Relaxed surfaces of ScTiB4 (Pmmm)

Miller indices refer to the conventional cell with roughly a = 3.1 Å, b = 5.3 Å, c = 3.4 Å. A slab's termination, or an adsorbate's site, needn't be the most stable one. Unless it was free, the lattice is the bulk crystal's, which may come from another functional.

A (021) slab (20 B, 5 Sc and 5 Ti atoms), relaxed in r2SCAN:
30
Lattice="3.0781 0 0 0 8.6025 0 0 0 24.0139" pbc="T T F"
B 0 8.582 7.624
B 1.539 4.087 7.656
Sc 0 5.922 7.679
Ti 1.539 1.663 7.904
B 1.539 7.945 8.104
B 0 3.526 8.161
B 1.539 6.684 9.527
B 0 2.426 9.559
Ti 1.539 4.292 9.936
Sc 0 8.574 9.97
B 0 6.144 10.217
B 1.539 1.88 10.253
B 0 5.089 11.613
B 1.539 0.734 11.715
Sc 0 2.64 12.007
Ti 1.539 6.941 12.007
B 1.539 4.545 12.299
B 0 0.19 12.401
B 1.539 3.399 13.761
B 0 7.738 13.797
Sc 0 5.308 14.043
Ti 1.539 0.987 14.078
B 0 2.853 14.455
B 1.539 7.197 14.487
B 0 1.753 15.853
B 1.539 5.936 15.909
Ti 1.539 3.616 16.11
Sc 0 7.959 16.335
B 1.539 1.192 16.358
B 0 5.3 16.39

A (111) slab (20 B, 5 Sc and 5 Ti atoms), relaxed in r2SCAN:
30
Lattice="4.5638 0 0 2.0761 5.8099 0 0 0 23.9902" pbc="T T F"
B 5.472 2.97 7.644
B 6.541 5.808 7.626
Sc 2.082 0.894 7.652
Ti 3.069 3.798 7.896
B 4.4 1.712 8.112
B 5.438 4.583 8.151
B 3.296 2.101 9.53
B 4.337 4.978 9.528
Sc 4.551 0.014 9.938
Ti 5.588 2.9 9.958
B 2.269 0.851 10.239
B 3.31 3.702 10.235
B 2.279 4.068 11.637
B 1.243 1.219 11.657
Ti 3.526 2.016 11.995
Sc 4.564 4.921 11.995
B 1.244 2.813 12.333
B 2.285 5.774 12.353
B 3.742 0.33 13.756
B 4.782 3.181 13.752
Ti 1.463 1.132 14.032
Sc 2.5 4.018 14.052
B 3.755 1.931 14.461
B 4.79 4.864 14.462
B 3.69 5.258 15.839
B 2.651 2.32 15.878
Ti 3.983 0.234 16.094
B 1.579 1.062 16.346
Sc 4.969 3.138 16.338
B 2.587 4.034 16.365

A (101) slab (40 B, 10 Sc and 10 Ti atoms), relaxed in r2SCAN:
60
Lattice="4.5638 0 0 0 10.6939 0 0 0 26.2629" pbc="T T F"
Sc 2.139 5.347 7.381
B 4.497 4.515 7.643
B 4.497 6.179 7.643
B 3.358 3.56 8.591
B 3.358 7.134 8.591
B 3.327 1.902 8.731
Ti 1.012 2.74 8.676
Ti 1.012 7.954 8.676
B 3.327 8.792 8.731
Sc 4.548 0 9.543
B 2.291 0.938 9.65
B 2.269 4.44 9.728
B 2.269 6.254 9.728
B 2.291 9.756 9.65
Sc 4.544 5.347 9.826
B 1.223 1.801 10.828
B 1.223 8.893 10.828
Ti 3.519 2.705 10.913
B 1.235 3.538 10.871
B 1.235 7.156 10.871
Ti 3.519 7.989 10.913
Sc 2.479 0 11.928
B 0.193 0.918 11.956
B 0.212 4.422 12.034
Sc 2.487 5.347 12.034
B 0.212 6.272 12.034
B 0.193 9.775 11.956
B 3.727 1.802 13.116
Ti 1.45 2.673 13.131
B 3.736 3.545 13.147
B 3.736 7.149 13.147
Ti 1.45 8.02 13.131
B 3.727 8.892 13.116
Sc 0.412 0 14.229
B 2.687 0.925 14.229
B 2.687 9.769 14.229
B 2.706 4.428 14.307
Sc 0.421 5.347 14.335
B 2.706 6.265 14.307
Ti 3.944 2.642 15.35
Ti 3.944 8.052 15.35
B 1.664 1.809 15.392
B 1.676 3.546 15.435
B 1.676 7.148 15.435
B 1.664 8.885 15.392
Sc 2.919 0 16.437
B 0.63 0.907 16.535
B 0.63 9.787 16.535
B 0.608 4.409 16.613
B 0.608 6.284 16.613
Sc 2.915 5.347 16.72
B 4.136 3.445 17.532
B 4.136 7.249 17.532
Ti 1.887 2.607 17.587
Ti 1.887 8.087 17.587
B 4.105 1.787 17.672
B 4.105 8.907 17.672
B 2.966 0.832 18.619
B 2.966 9.862 18.619
Sc 0.76 0 18.882

A (011) slab (40 B, 10 Sc and 10 Ti atoms), relaxed in r2SCAN:
60
Lattice="6.1562 0 0 3.0781 6.32 0 0 0 29.1533" pbc="T T F"
Sc 3.078 6.208 7.49
B 3.078 3.832 8.111
B 6.156 3.78 8.102
B 4.616 4.569 8.38
B 7.697 4.569 8.38
Ti 1.534 2.312 8.944
Ti 4.622 2.312 8.944
B 4.637 6.224 9.268
B 7.676 6.224 9.268
B 6.156 0.621 9.788
B 3.078 0.653 9.751
Sc 3.078 4.557 10.346
Sc 6.156 4.555 10.316
B 6.156 2.096 10.746
B 3.078 2.081 10.771
B 1.542 2.846 11.227
B 4.614 2.846 11.227
Ti 1.546 0.464 11.715
Ti 4.611 0.464 11.715
B 4.616 4.413 12.224
B 7.697 4.413 12.224
B 3.078 5.155 12.698
B 6.156 5.157 12.69
Sc 3.078 2.725 13.152
Sc 6.156 2.723 13.153
B 3.078 0.301 13.616
B 6.156 0.304 13.609
B 1.539 1.048 14.082
B 4.617 1.048 14.082
Ti 4.623 4.989 14.577
Ti 7.689 4.989 14.577
B 1.539 2.61 15.071
B 4.617 2.61 15.071
B 3.078 3.354 15.544
B 6.156 3.357 15.537
Sc 3.078 0.935 16
Sc 6.156 0.933 16.001
B 3.078 4.824 16.455
B 6.156 4.822 16.463
B 4.616 5.565 16.929
B 7.697 5.565 16.929
Ti 4.624 3.194 17.438
Ti 7.689 3.194 17.438
B 1.536 0.812 17.926
B 4.62 0.812 17.926
B 3.078 1.562 18.407
B 6.156 1.577 18.382
Sc 3.078 5.421 18.807
Sc 6.156 5.423 18.837
B 3.078 3.037 19.366
B 6.156 3.005 19.402
B 4.637 3.754 19.885
B 7.676 3.754 19.885
Ti 1.544 1.346 20.209
Ti 4.613 1.346 20.209
B 4.616 5.409 20.774
B 7.697 5.409 20.774
B 3.078 6.146 21.042
B 6.156 6.199 21.051
Sc 3.078 3.77 21.663
